Relaxed point defects in InSbCdTe (Pmn21)

Each is one defect in a periodic cell, named by the atoms that it adds and removes. Nearby atoms may have rearranged, and its site needn't be the most stable one. Unless it was free, the lattice is the bulk crystal's, which may come from another functional.

One Sb vacancy (Cd12In12Sb11Te12, charge +3), relaxed in r2SCAN+rVV10:
47
Lattice="0 9.2321 -6.5299 0 9.2321 6.5299 13.7948 0 0" pbc="T T T"
Sb 2.456 10.424 -4.966
Sb 6.897 10.417 -4.973
Sb 11.338 10.424 -4.967
In 2.328 8.193 -3.279
In 6.897 8.167 -3.315
In 11.465 8.194 -3.279
Cd 6.895 12.627 -3.314
Cd 2.385 12.607 -3.218
Cd 11.406 12.607 -3.218
Sb -0.001 8.019 -1.768
Sb 4.616 8.016 -1.697
Sb 9.177 8.016 -1.696
Te 13.793 12.664 -1.672
Te -0.001 3.497 -1.642
Te 4.648 3.517 -1.602
Te 9.143 3.519 -1.602
Te 4.655 12.686 -1.598
Te 9.136 12.683 -1.599
In 4.685 1.116 -0.144
In 9.109 1.116 -0.144
In -0.001 10.236 -0.113
In 4.643 10.288 -0.076
In 9.151 10.286 -0.075
Cd 4.609 5.839 0.02
Cd 9.186 5.84 0.021
Cd -0.001 5.877 -0.043
Cd 4.636 14.983 -0.002
Cd 9.158 14.983 -0.004
In 0 1.589 0.405
Cd 13.793 14.447 0.442
Sb 2.282 10.544 1.494
Sb 11.513 10.544 1.495
Sb 6.896 10.43 1.578
Te 2.264 5.717 1.666
Te 11.53 5.717 1.667
Te 6.897 5.756 1.671
Te 2.375 15.015 1.699
Te 6.898 15.016 1.662
Te 11.417 15.016 1.699
In 2.802 8.195 2.837
In 10.991 8.195 2.837
In 6.896 8.151 3.191
Cd 6.896 12.655 3.216
Cd 2.373 12.65 3.321
Cd 11.418 12.651 3.321
Sb 4.636 7.996 4.879
Sb 9.155 7.997 4.879

One Sb vacancy (Cd12In12Sb11Te12, charge +1), relaxed in r2SCAN+rVV10:
47
Lattice="0 9.2321 -6.5299 0 9.2321 6.5299 13.7948 0 0" pbc="T T T"
Sb 11.89 10.286 -5.304
Sb 2.273 10.506 -5.047
Sb 7.002 10.447 -4.938
Cd 11.564 12.416 -3.46
In 11.541 8.26 -3.384
Cd 2.302 12.759 -3.371
In 6.899 8.174 -3.297
In 2.291 8.306 -3.319
Cd 6.893 12.644 -3.243
Sb 0.005 7.952 -1.729
Sb 4.572 8.015 -1.705
Sb 9.245 8.05 -1.743
Te 0.001 12.593 -1.659
Te 9.296 12.645 -1.713
Te 9.161 3.447 -1.571
Te 0.054 3.456 -1.576
Te 4.562 12.67 -1.625
Te 4.564 3.548 -1.492
In 0.054 10.183 -0.051
In 9.175 10.308 -0.069
Cd 9.185 14.956 -0.081
Cd 4.676 15.051 -0.089
In 4.685 1.104 0.039
In 9.334 1.068 0.032
Cd 9.173 5.838 -0.036
In 4.576 10.265 -0.03
Cd 0.09 5.813 0.062
Cd 4.459 5.922 0.155
Cd 13.793 14.414 0.436
Sb 11.532 10.502 1.545
Sb 2.285 10.522 1.615
Sb 6.883 10.499 1.56
Te 2.384 15.117 1.63
Te 11.506 5.698 1.657
Te 6.874 5.782 1.672
Te 6.919 14.988 1.657
Te 11.41 14.977 1.702
Te 2.181 6.088 1.946
In 10.913 8.153 2.878
In 6.765 8.21 3.175
Cd 6.826 12.673 3.326
Cd 2.333 12.774 3.268
Cd 11.498 12.635 3.384
In 2.023 8.577 3.666
Sb 9.027 8.034 4.891
Sb 4.539 8.109 4.875
In 0.433 9.923 5.887

One In vacancy (Cd12In11Sb12Te12, charge -3), relaxed in r2SCAN+rVV10:
47
Lattice="0 9.2321 -6.5299 0 9.2321 6.5299 13.7948 0 0" pbc="T T T"
Sb 1.796 10.388 -5.22
Sb 12 10.387 -5.223
Sb 6.896 10.428 -5.037
In 2.248 8.314 -3.388
In 11.556 8.308 -3.396
Cd 2.266 12.415 -3.369
Cd 11.528 12.417 -3.378
In 6.901 8.208 -3.303
Cd 6.897 12.595 -3.277
Sb 0.002 8.03 -1.678
Sb 4.554 8.046 -1.739
Sb 9.251 8.047 -1.743
Te 4.562 3.445 -1.587
Te 9.228 3.446 -1.58
Te 4.562 12.695 -1.621
Te 9.235 12.695 -1.624
Te 13.792 12.745 -1.595
Te 0.004 3.294 -1.478
Cd 0.005 5.727 -0.104
Cd 0.002 15.223 -0.142
Cd 4.55 5.833 -0.007
Cd 9.247 5.84 -0.006
In 4.567 10.29 -0.032
In 9.236 10.29 -0.035
In 13.793 10.327 -0.05
Cd 4.557 15.103 -0.015
Cd 9.244 15.099 -0.012
In 4.385 1.064 0.123
In 9.407 1.06 0.129
Sb 2.286 10.417 1.603
Sb 6.902 10.422 1.556
Sb 11.509 10.417 1.609
Te 2.269 5.714 1.688
Te 11.53 5.716 1.686
Te 6.898 5.789 1.663
Te 2.265 15.016 1.674
Te 6.9 14.991 1.662
Te 11.536 15.009 1.677
In 2.128 8.114 3.284
In 11.664 8.112 3.289
In 6.897 8.189 3.302
Cd 6.897 12.615 3.305
Cd 2.172 12.664 3.299
Cd 11.616 12.66 3.315
Sb 4.534 8.094 4.828
Sb 9.259 8.091 4.831
Sb 0.001 8.424 5.065

One In vacancy (Cd12In11Sb12Te12, charge -2, atomic moments summing to 0.5 μB), relaxed in r2SCAN+rVV10:
47
Lattice="0 9.2321 -6.5299 0 9.2321 6.5299 13.7948 0 0" pbc="T T T"
Sb 1.824 10.332 -5.294
Sb 11.979 10.329 -5.296
Sb 6.898 10.427 -4.996
Cd 2.23 12.441 -3.452
Cd 11.57 12.441 -3.455
In 2.253 8.287 -3.416
In 11.547 8.284 -3.417
In 6.899 8.182 -3.299
Cd 6.898 12.609 -3.264
Sb 0.002 8.032 -1.711
Sb 4.542 8.038 -1.746
Sb 9.258 8.038 -1.748
Te 4.523 12.669 -1.669
Te 9.275 12.668 -1.671
Te 4.571 3.458 -1.561
Te 9.224 3.456 -1.559
Te 0.002 12.716 -1.627
Te 0.001 3.317 -1.431
Cd 0.001 5.769 -0.085
In 0 10.301 -0.051
In 9.228 10.286 -0.05
Cd 4.535 5.85 0.017
Cd 9.26 5.851 0.015
In 4.568 10.286 -0.049
Cd 4.562 15.049 -0.034
Cd 9.235 15.048 -0.034
Cd 0 15.126 -0.042
In 4.438 1.073 0.122
In 9.36 1.071 0.125
Sb 6.899 10.451 1.543
Sb 2.287 10.467 1.596
Sb 11.508 10.467 1.596
Te 6.898 14.974 1.648
Te 2.243 5.799 1.738
Te 6.898 5.782 1.658
Te 11.553 5.798 1.736
Te 2.292 14.982 1.684
Te 11.505 14.98 1.686
In 6.898 8.194 3.242
In 2.244 8.229 3.326
In 11.55 8.227 3.323
Cd 6.898 12.628 3.32
Cd 2.177 12.665 3.357
Cd 11.617 12.663 3.36
Sb 4.604 8.088 4.867
Sb 9.192 8.087 4.868
Sb 13.792 8.301 5.079

One interstitial Te atom (Cd12In12Sb12Te13, charge -2), loosely relaxed in r2SCAN+rVV10:
49
Lattice="0 9.2321 -6.5299 0 9.2321 6.5299 13.7948 0 0" pbc="T T T"
Sb 6.598 10.507 -5.173
Sb 2.263 10.444 -5.137
Sb 11.341 10.366 -5
In 2.361 8.241 -3.422
Cd 2.343 12.566 -3.331
Cd 6.867 12.685 -3.275
In 11.317 8.152 -3.207
In 7.121 8.464 -3.193
Cd 11.483 12.48 -3.165
Te 8.77 10.738 -2.425
Te 9.357 14.036 -2.24
Sb 0.03 8.066 -1.867
Te 4.577 3.494 -1.77
Sb 4.659 8.08 -1.815
Te 13.783 3.366 -1.653
Te 9.244 3.438 -1.631
Te 0.061 12.604 -1.597
Te 4.59 12.678 -1.571
Sb 9.206 7.303 -1.525
In 4.467 1.014 -0.35
Cd 0.111 5.843 -0.247
Cd 4.632 5.865 -0.163
In 8.981 1.093 -0.116
In 0.027 10.19 -0.057
Cd 0.005 15.008 -0.071
In 13.651 0.964 -0.043
In 4.65 10.239 -0.043
Cd 4.648 15.038 0.035
In 9.165 9.643 0.068
Cd 9.228 15.103 0.275
Cd 9.453 5.388 0.423
Te 2.351 5.676 1.535
Te 6.847 5.781 1.548
Sb 11.479 10.342 1.496
Sb 2.321 10.37 1.535
Sb 6.935 10.38 1.602
Te 2.292 14.998 1.635
Te 11.9 5.688 1.696
Te 11.612 14.966 1.724
Te 6.874 15.107 1.755
In 2.283 8.056 3.115
In 11.492 8.106 3.208
Cd 11.492 12.54 3.204
Cd 2.248 12.606 3.18
Cd 6.969 12.671 3.202
In 6.955 8.108 3.255
Sb 4.559 7.886 4.715
Sb 0.023 7.979 4.775
Sb 9.24 8.03 4.905

One interstitial Te atom (Cd12In12Sb12Te13, charge -1, atomic moments summing to 0.6 μB), relaxed in r2SCAN+rVV10:
49
Lattice="0 9.2321 -6.5299 0 9.2321 6.5299 13.7948 0 0" pbc="T T T"
Sb 6.733 10.432 -5.164
Sb 2.298 10.441 -5.119
Sb 11.469 10.413 -5
In 2.35 8.227 -3.429
Cd 6.767 12.644 -3.376
Cd 2.319 12.562 -3.313
Cd 11.533 12.633 -3.264
In 11.42 8.19 -3.24
In 7.064 8.38 -3.221
Te 8.888 10.865 -2.337
Te 9.232 13.918 -2.151
Sb 0.059 8.049 -1.823
Sb 4.633 8.066 -1.808
Te 4.59 3.448 -1.71
Te 9.216 3.378 -1.659
Te 13.788 3.381 -1.651
Sb 9.231 7.467 -1.61
Te 0.034 12.623 -1.603
Te 4.586 12.652 -1.585
In 4.525 0.97 -0.284
Cd 0.101 5.822 -0.199
Cd 4.572 5.847 -0.165
In 9.141 1.035 -0.086
In 13.732 0.966 -0.091
In 0.034 10.208 -0.061
In 4.64 10.227 -0.047
Cd 0.024 15.002 -0.046
Cd 4.625 15.007 0.022
In 9.202 9.713 0.13
Cd 9.286 5.433 0.256
Cd 9.214 15.157 0.32
Te 6.795 5.78 1.545
Sb 2.324 10.391 1.538
Sb 11.521 10.36 1.534
Te 2.323 5.678 1.568
Te 11.73 5.754 1.585
Sb 6.915 10.352 1.599
Te 2.301 14.974 1.656
Te 11.611 14.986 1.725
Te 6.842 15.064 1.761
In 2.279 8.078 3.109
In 11.503 8.112 3.215
Cd 2.273 12.599 3.219
Cd 6.927 12.627 3.206
Cd 11.496 12.573 3.218
In 6.914 8.096 3.261
Sb 4.541 7.873 4.732
Sb 0.03 7.95 4.773
Sb 9.229 7.984 4.869

One interstitial Sb atom (Cd12In12Sb13Te12, charge +1), loosely relaxed in r2SCAN+rVV10:
49
Lattice="0 9.2321 -6.5299 0 9.2321 6.5299 13.7948 0 0" pbc="T T T"
Sb 6.965 10.301 -4.991
Sb 2.363 10.432 -4.996
Sb 11.57 10.438 -4.948
Cd 11.748 12.725 -3.403
In 6.954 8.087 -3.327
In 2.354 8.204 -3.308
In 11.502 8.162 -3.315
Cd 2.355 12.591 -3.256
Cd 6.878 12.323 -3.142
Te 9.333 12.961 -1.899
Sb 0.034 8.036 -1.76
Te 4.568 3.355 -1.712
Sb 4.66 7.999 -1.712
Sb 9.218 8.121 -1.684
Te 13.761 3.456 -1.593
Te 0.09 12.72 -1.569
Te 9.324 3.672 -1.53
Te 4.604 12.611 -1.532
In 9.4 10.628 -0.344
Cd 4.416 5.722 -0.163
Cd 0.006 5.854 -0.061
In 0.065 10.273 -0.091
Cd 9.125 15.157 -0.132
In 0.049 1.062 -0.04
In 4.675 1.067 -0.04
In 9.282 1.286 -0.012
In 4.723 10.199 0.028
Cd 0.004 15.051 0.06
Cd 9.095 6.021 0.193
Cd 4.501 14.863 0.18
Sb 7.122 10.95 1.341
Te 6.657 5.18 1.484
Sb 2.36 10.351 1.533
Sb 11.571 10.498 1.505
Te 11.547 5.885 1.648
Te 6.922 14.971 1.635
Te 11.409 15.055 1.582
Te 2.263 5.699 1.654
Te 2.229 14.945 1.802
Sb 8.389 8.581 2.123
In 6.29 7.34 3.247
In 2.287 8.104 3.174
Cd 11.514 12.692 3.188
In 11.681 8.256 3.261
Cd 2.211 12.503 3.254
Cd 7.013 12.772 3.452
Sb 9.298 8.283 4.823
Sb 0.1 8.012 4.889
Sb 4.368 7.879 5.068

One interstitial Sb atom (Cd12In12Sb13Te12, charge -1), loosely relaxed in r2SCAN+rVV10:
49
Lattice="0 9.2321 -6.5299 0 9.2321 6.5299 13.7948 0 0" pbc="T T T"
Sb 2.26 10.443 -4.886
Sb 6.854 10.315 -4.771
Sb 11.42 10.297 -4.801
In 2.256 8.137 -3.298
In 6.918 8.001 -3.202
Cd 6.933 12.583 -3.184
Cd 11.506 12.594 -3.237
In 11.523 8.056 -3.149
Cd 2.323 12.59 -3.144
Te 8.932 4.45 -2.889
Sb 4.547 7.923 -1.697
Te 0.132 3.499 -1.573
Sb 9.203 7.814 -1.551
Sb 0.045 7.964 -1.584
Te -0.001 12.691 -1.546
Te 4.623 12.652 -1.532
Te 9.224 12.686 -1.522
Te 4.679 3.413 -1.429
Sb 10.193 3.345 -0.647
In 4.585 10.182 -0.075
In 9.22 10.21 -0.083
Cd 0.142 15.139 -0.105
Cd 4.392 15.124 -0.147
In 13.775 10.279 -0.004
In 4.588 0.997 0.109
In 9.05 0.982 0.062
In 13.716 1.15 0.095
Cd 0.02 5.782 0.139
Cd 4.564 5.819 0.097
Cd 9.215 15.03 0.108
Cd 9.252 5.739 0.41
Sb 6.881 10.303 1.493
Sb 2.318 10.515 1.521
Te 6.691 15.084 1.452
Te 11.691 15.1 1.542
Sb 11.482 10.427 1.59
Te 2.299 14.945 1.725
Te 2.313 5.746 1.81
Te 6.824 5.741 1.813
Te 11.654 5.892 1.972
Cd 6.531 12.561 2.994
In 2.294 8.28 3.159
Cd 11.629 12.694 3.157
In 6.916 8.171 3.305
In 11.552 8.315 3.42
Cd 2.434 12.594 3.384
Sb 4.545 8.124 4.8
Sb 9.2 7.996 4.91
Sb 0.112 8.193 4.895

One interstitial Sb atom (Cd12In12Sb13Te12, charge -3), relaxed in r2SCAN+rVV10:
49
Lattice="0 9.2321 -6.5299 0 9.2321 6.5299 13.7948 0 0" pbc="T T T"
Sb 6.686 10.377 -5.238
Sb 11.594 10.385 -5.16
Sb 2.298 10.461 -5.129
In 2.302 8.271 -3.36
Cd 6.875 12.433 -3.284
Cd 2.312 12.595 -3.319
In 7.274 8.382 -3.166
Cd 11.481 12.409 -3.172
In 11.083 8.368 -3.129
Sb 9.105 10.64 -2.646
Te 9.215 13.824 -2.081
Sb 4.695 8.116 -1.867
Sb 13.695 8.121 -1.876
Te 0.017 3.48 -1.772
Te 4.578 3.514 -1.807
Te 9.225 3.468 -1.565
Te 0.035 12.63 -1.556
Te 4.593 12.651 -1.57
Sb 9.189 7.189 -1.302
In 4.501 1.055 -0.351
In 0.028 1.047 -0.257
Cd 0.001 5.902 -0.239
Cd 4.629 5.901 -0.219
In 9.151 1.088 -0.103
In 9.17 9.724 -0.052
In 4.639 10.218 -0.026
In 13.777 10.201 -0.012
Cd 13.739 15.048 -0.024
Cd 4.684 15.052 -0.001
Cd 9.242 15.168 0.305
Cd 9.301 5.343 0.692
Te 2.314 5.667 1.468
Sb 2.31 10.368 1.54
Sb 11.421 10.356 1.529
Sb 6.963 10.373 1.568
Te 2.306 15.071 1.592
Te 6.672 5.667 1.701
Te 11.858 5.638 1.78
Te 6.874 15.082 1.771
Te 11.583 15.077 1.795
In 2.298 8.021 3.066
Cd 2.287 12.67 3.091
In 6.932 8.104 3.231
In 11.482 8.111 3.222
Cd 7.004 12.628 3.217
Cd 11.423 12.598 3.191
Sb 4.545 7.923 4.707
Sb 0.058 7.956 4.727
Sb 9.212 8.015 4.891

One interstitial Sb atom (Cd12In12Sb13Te12, charge +2, atomic moments summing to 0.5 μB), loosely relaxed in r2SCAN+rVV10:
49
Lattice="0 9.2321 -6.5299 0 9.2321 6.5299 13.7948 0 0" pbc="T T T"
Sb 6.917 10.336 -5
Sb 11.516 10.405 -4.997
Sb 2.316 10.478 -4.947
In 2.319 8.189 -3.352
Cd 11.674 12.665 -3.417
In 6.924 8.114 -3.315
In 11.516 8.172 -3.308
Cd 6.808 12.448 -3.247
Cd 2.336 12.606 -3.172
Te 9.267 12.958 -1.91
Sb 0.037 8.011 -1.752
Sb 4.61 7.96 -1.75
Te 4.601 3.41 -1.651
Sb 9.21 8.12 -1.699
Te 13.774 3.454 -1.607
Te 9.271 3.586 -1.584
Te 0.007 12.696 -1.578
Te 4.624 12.624 -1.506
In 9.308 10.653 -0.372
Cd 0.034 5.83 -0.053
Cd 4.462 5.762 -0.08
In 0.037 10.257 -0.104
In 0.039 1.094 -0.026
In 4.599 1.105 -0.007
In 9.212 1.218 -0.047
In 4.624 10.155 -0.04
Cd 9.184 15.047 -0.028
Cd 9.17 5.905 0.067
Cd 4.531 14.949 0.105
Cd 0.006 15.004 0.056
Sb 7.018 10.703 1.42
Sb 2.318 10.419 1.536
Sb 11.516 10.468 1.506
Te 6.729 5.493 1.602
Te 11.56 5.843 1.639
Te 6.915 14.979 1.631
Te 11.455 15.031 1.631
Te 2.269 5.684 1.681
Te 2.262 14.948 1.748
Sb 8.771 8.524 1.941
In 2.261 8.127 3.098
Cd 11.52 12.66 3.214
In 11.762 8.202 3.281
Cd 2.269 12.566 3.289
Cd 6.968 12.716 3.363
In 6.572 7.614 3.527
Sb 9.266 8.152 4.828
Sb 0.155 8.011 4.941
Sb 4.332 7.982 5.008

One interstitial Sb atom (Cd12In12Sb13Te12, charge -2, atomic moments summing to 0.5 μB), loosely relaxed in r2SCAN+rVV10:
49
Lattice="0 9.2321 -6.5299 0 9.2321 6.5299 13.7948 0 0" pbc="T T T"
Sb 6.742 10.427 -5.222
Sb 2.297 10.441 -5.128
Sb 11.564 10.401 -5.137
In 2.313 8.242 -3.394
Cd 6.834 12.497 -3.287
Cd 2.308 12.579 -3.327
In 7.164 8.449 -3.186
In 11.247 8.357 -3.171
Cd 11.533 12.478 -3.214
Sb 9.128 10.81 -2.488
Te 9.206 13.829 -2.079
Sb 4.658 8.098 -1.844
Sb 13.762 8.088 -1.842
Te 0.009 3.434 -1.709
Te 9.214 3.425 -1.651
Te 4.582 3.472 -1.744
Te 0.039 12.623 -1.57
Te 4.577 12.646 -1.579
Sb 9.194 7.389 -1.455
In 4.524 0.996 -0.307
In 0.015 0.975 -0.228
Cd 0.019 5.864 -0.207
Cd 4.611 5.878 -0.201
In 9.169 1.061 -0.126
In 9.186 9.814 0.047
In -0.001 10.202 -0.023
In 4.622 10.22 -0.034
Cd 4.655 15.02 0.019
Cd 13.761 15.016 -0.008
Cd 9.206 15.171 0.33
Cd 9.267 5.379 0.427
Te 2.315 5.662 1.493
Te 6.732 5.694 1.631
Sb 11.477 10.339 1.567
Sb 2.31 10.379 1.55
Sb 6.917 10.351 1.592
Te 2.3 15.015 1.63
Te 11.751 5.665 1.686
Te 6.841 15.101 1.791
Te 11.58 15.066 1.778
In 2.303 8.03 3.071
In 6.914 8.08 3.24
In 11.498 8.083 3.233
Cd 2.286 12.632 3.171
Cd 6.937 12.632 3.191
Cd 11.478 12.602 3.188
Sb 0.066 7.906 4.732
Sb 4.541 7.883 4.724
Sb 9.21 7.984 4.873

One interstitial Sb atom (Cd12In12Sb13Te12, charge -4, atomic moments summing to 0.5 μB), loosely relaxed in r2SCAN+rVV10:
49
Lattice="0 9.2321 -6.5299 0 9.2321 6.5299 13.7948 0 0" pbc="T T T"
Sb 6.728 10.363 -5.283
Sb 11.619 10.329 -5.243
Sb 2.301 10.442 -5.112
In 2.297 8.26 -3.307
Cd 2.307 12.61 -3.341
In 7.42 8.359 -3.165
Cd 6.852 12.329 -3.238
Cd 11.526 12.304 -3.222
In 10.914 8.32 -3.115
Sb 9.156 10.729 -2.541
Te 9.237 13.852 -2.111
Sb 13.614 8.122 -1.957
Sb 4.768 8.126 -1.945
Te 0.068 3.533 -1.801
Te 4.534 3.554 -1.81
Te 9.215 3.525 -1.591
Te 0.038 12.625 -1.564
Te 4.568 12.638 -1.553
Sb 9.14 7.159 -1.063
In 0.059 1.1 -0.279
In 4.507 1.097 -0.327
Cd 13.793 5.962 -0.251
In 9.181 1.13 -0.151
Cd 4.654 5.963 -0.232
In 13.769 10.163 -0.058
In 9.174 9.728 0.028
In 4.635 10.176 -0.05
Cd 4.688 15.069 -0.028
Cd 13.716 15.056 -0.046
Cd 9.228 15.178 0.284
Cd 9.27 5.253 0.859
Te 2.32 5.685 1.452
Sb 2.3 10.342 1.509
Te 2.303 15.104 1.549
Sb 6.928 10.383 1.588
Sb 11.456 10.367 1.552
Te 6.589 5.602 1.778
Te 11.907 5.603 1.806
Te 6.866 15.073 1.758
Te 11.568 15.062 1.776
Cd 2.298 12.685 3.006
In 2.297 8.019 3.077
In 6.924 8.083 3.209
In 11.493 8.093 3.204
Cd 6.959 12.639 3.231
Cd 11.453 12.608 3.212
Sb 0.056 7.983 4.733
Sb 4.549 7.967 4.715
Sb 9.21 8.034 4.86

Te in place of one In atom (Cd12In11Sb12Te13, charge +1), relaxed in r2SCAN+rVV10:
48
Lattice="0 9.2321 -6.5299 0 9.2321 6.5299 13.7948 0 0" pbc="T T T"
Sb 6.897 10.426 -4.964
Sb 2.353 10.322 -4.884
Sb 11.441 10.321 -4.886
In 6.896 8.141 -3.34
Cd 2.263 12.65 -3.293
Cd 11.529 12.648 -3.294
In 2.296 8.035 -3.241
In 11.498 8.032 -3.244
Cd 6.896 12.613 -3.243
Te 13.791 3.878 -1.855
Sb 4.621 8.01 -1.695
Sb 9.172 8.01 -1.698
Sb -0.001 8.085 -1.667
Te 4.595 3.489 -1.569
Te 9.193 3.491 -1.571
Te 4.566 12.664 -1.634
Te 9.226 12.664 -1.633
Te 13.793 12.71 -1.606
Te 0 1.092 -0.069
In 4.623 1.051 -0.104
In 9.17 1.053 -0.106
In 4.581 10.277 -0.052
In 9.208 10.276 -0.053
Cd 4.656 15.044 -0.062
Cd 9.137 15.045 -0.062
Cd 4.599 5.839 0.047
Cd 9.192 5.84 0.045
In 13.793 10.335 -0.029
Cd 13.793 5.92 0.056
Cd 0 14.95 0.134
Sb 6.895 10.475 1.52
Sb 11.495 10.45 1.566
Sb 2.296 10.451 1.568
Te 2.382 14.983 1.615
Te 11.412 14.98 1.614
Te 6.896 5.748 1.696
Te 2.284 5.803 1.711
Te 11.507 5.801 1.71
Te 6.897 14.957 1.666
In 6.896 8.206 3.143
Cd 2.343 12.656 3.249
Cd 11.444 12.653 3.248
In 2.315 8.222 3.255
In 11.476 8.22 3.253
Cd 6.893 12.615 3.297
Sb 4.637 8.021 4.795
Sb 9.155 8.022 4.794
Sb 13.792 7.876 4.878

Cd in place of one Te atom (Cd13In12Sb12Te11, charge +4), relaxed in r2SCAN+rVV10:
48
Lattice="0 9.2321 -6.5299 0 9.2321 6.5299 13.7948 0 0" pbc="T T T"
Sb 11.554 10.348 -5.1
Sb 2.357 10.375 -5.016
Sb 6.926 10.464 -5.014
Cd 11.013 12.636 -3.734
Cd 2.795 12.66 -3.611
In 6.88 8.183 -3.441
Cd 6.712 12.665 -3.384
In 2.447 8.171 -3.317
In 11.49 8.406 -3.128
Sb 0.092 7.943 -1.804
Sb 9.128 7.929 -1.791
Sb 4.7 7.982 -1.72
Te 0.058 3.47 -1.634
Te 4.62 3.479 -1.603
Te 9.23 3.462 -1.608
Te 9.165 12.679 -1.615
Te 4.616 12.742 -1.542
In 4.665 10.259 -0.153
In 0.1 1.104 -0.108
In 4.649 1.077 -0.109
In 9.192 1.065 -0.09
In 9.082 10.094 -0.076
Cd 0.047 5.783 -0.036
Cd 4.643 5.804 -0.014
Cd 9.242 5.806 -0.017
Cd 4.64 15.124 -0.007
Cd 9.105 15.215 0.006
In 0.111 9.806 0.216
Cd 11.22 12.69 0.283
Cd 0.078 15.596 0.328
Sb 2.428 10.506 1.524
Sb 6.873 10.531 1.543
Te 2.325 5.827 1.619
Te 6.95 5.768 1.619
Te 11.556 5.855 1.624
Sb 11.47 10.238 1.567
Te 2.394 14.979 1.686
Te 6.894 14.958 1.67
Te 11.491 15.063 1.731
In 6.86 8.198 3.055
In 2.487 8.213 3.153
Cd 2.351 12.642 3.286
Cd 6.915 12.658 3.325
Cd 11.539 12.502 3.375
In 11.506 7.984 3.501
Sb 0.172 8.088 4.747
Sb 4.704 8.036 4.808
Sb 9.072 8.073 4.766

Cd in place of one Te atom (Cd13In12Sb12Te11, charge -4), relaxed in r2SCAN+rVV10:
48
Lattice="0 9.2321 -6.5299 0 9.2321 6.5299 13.7948 0 0" pbc="T T T"
Sb 2.252 10.414 -5.022
Sb 6.899 10.401 -4.983
Sb 11.544 10.414 -5.023
In 2.163 8.184 -3.278
In 11.631 8.184 -3.279
In 6.896 8.215 -3.204
Cd 6.897 12.574 -3.2
Cd 2.118 12.344 -2.964
Cd 11.675 12.341 -2.961
Cd 13.792 14.113 -2.495
Sb 4.532 8.141 -1.684
Sb 9.262 8.14 -1.685
Te 4.597 3.414 -1.58
Te 9.199 3.414 -1.58
Te 0 3.618 -1.569
Sb 0 8.419 -1.5
Te 4.61 12.636 -1.526
Te 9.183 12.635 -1.525
In 0.002 11.565 -1.075
In 0.001 1.036 -0.262
Cd 4.557 5.881 -0.062
Cd 9.239 5.88 -0.063
In 4.572 0.967 -0.034
In 9.225 0.967 -0.034
Cd 0 6.031 -0.018
Cd 4.573 15.038 0.025
Cd 9.224 15.038 0.023
In 4.412 10.285 0.192
In 9.384 10.283 0.193
Cd 0.002 14.112 0.339
Sb 11.939 10.347 1.449
Sb 1.858 10.348 1.451
Te 6.898 5.695 1.633
Sb 6.898 10.367 1.573
Te 2.341 5.661 1.661
Te 11.455 5.661 1.661
Te 6.898 15.014 1.734
Te 2.358 14.951 1.808
Te 11.439 14.952 1.806
In 2.154 8.134 3.205
In 6.898 8.1 3.239
In 11.644 8.134 3.205
Cd 2.283 12.429 3.253
Cd 11.514 12.429 3.252
Cd 6.898 12.57 3.272
Sb 4.547 7.969 4.78
Sb 9.249 7.969 4.779
Sb 0.002 7.67 5.035

Cd in place of one Te atom (Cd13In12Sb12Te11, charge -3, atomic moments summing to 0.5 μB), relaxed in r2SCAN+rVV10:
48
Lattice="0 9.2321 -6.5299 0 9.2321 6.5299 13.7948 0 0" pbc="T T T"
Sb 6.897 10.358 -4.989
Sb 2.29 10.434 -4.934
Sb 11.507 10.435 -4.934
In 2.172 8.134 -3.284
In 11.625 8.134 -3.284
Cd 6.898 12.561 -3.281
In 6.898 8.179 -3.199
Cd 2.202 12.342 -2.814
Cd 11.593 12.342 -2.813
Cd 0 14.084 -2.566
Sb 4.532 8.088 -1.686
Sb 9.264 8.087 -1.687
Te 4.581 3.41 -1.593
Te 9.215 3.411 -1.591
Te 0 3.563 -1.577
Sb 0.002 8.314 -1.522
Te 4.697 12.629 -1.501
Te 9.098 12.629 -1.5
In 0.001 11.435 -1.094
In 0.001 1.109 -0.086
In 4.561 0.984 -0.031
In 9.235 0.985 -0.028
Cd 4.551 5.846 -0.036
Cd 9.246 5.847 -0.036
Cd 0 5.959 -0.008
Cd 4.582 15.044 0.02
Cd 9.213 15.045 0.019
Cd 0 14.706 0.134
In 4.447 10.254 0.164
In 9.349 10.253 0.163
Sb 1.88 10.361 1.378
Sb 11.915 10.361 1.379
Te 6.898 5.708 1.644
Sb 6.898 10.339 1.592
Te 2.322 5.632 1.716
Te 11.474 5.633 1.717
Te 6.898 15 1.73
Te 2.333 14.906 1.758
Te 11.462 14.907 1.758
In 2.193 8.162 3.151
In 11.603 8.163 3.152
Cd 2.277 12.392 3.232
Cd 11.517 12.393 3.232
In 6.898 8.097 3.279
Cd 6.898 12.559 3.272
Sb 4.526 7.983 4.79
Sb 9.268 7.984 4.791
Sb 0.001 7.902 4.97

Cd in place of one Te atom (Cd13In12Sb12Te11, charge -5, atomic moments summing to 0.4 μB), relaxed in r2SCAN+rVV10:
48
Lattice="0 9.2321 -6.5299 0 9.2321 6.5299 13.7948 0 0" pbc="T T T"
Sb 2.244 10.428 -5.013
Sb 6.899 10.407 -5.02
Sb 11.553 10.43 -5.012
In 2.153 8.183 -3.278
In 11.639 8.182 -3.281
In 6.897 8.24 -3.215
Cd 6.895 12.572 -3.223
Cd 2.129 12.363 -2.948
Cd 11.665 12.355 -2.939
Cd 13.792 14.104 -2.515
Sb 4.532 8.157 -1.698
Sb 9.262 8.156 -1.698
Te 4.591 3.412 -1.575
Te 9.205 3.412 -1.573
Te 0.001 3.624 -1.569
Sb 13.792 8.476 -1.498
Te 4.629 12.629 -1.515
Te 9.161 12.629 -1.515
In 0.006 11.56 -1.073
In 0.001 1.019 -0.274
Cd 4.556 5.903 -0.078
Cd 9.239 5.903 -0.077
In 4.553 0.954 -0.035
In 9.244 0.954 -0.034
Cd -0.001 6.063 -0.046
Cd 4.58 15.024 0.036
Cd 9.219 15.026 0.033
In 4.391 10.283 0.194
In 9.402 10.283 0.192
Cd 0.004 14.093 0.328
Sb 1.827 10.354 1.438
Sb 11.964 10.355 1.438
Te 2.34 5.672 1.636
Te 6.897 5.712 1.623
Te 11.455 5.667 1.639
Sb 6.897 10.356 1.574
Te 2.358 14.932 1.808
Te 11.441 14.931 1.805
Te 6.9 15.005 1.764
In 2.135 8.139 3.226
In 11.666 8.136 3.222
Cd 2.282 12.418 3.249
Cd 11.514 12.419 3.25
In 6.899 8.101 3.264
Cd 6.899 12.555 3.284
Sb 4.545 7.946 4.792
Sb 9.255 7.949 4.789
Sb 0.001 7.61 5.082
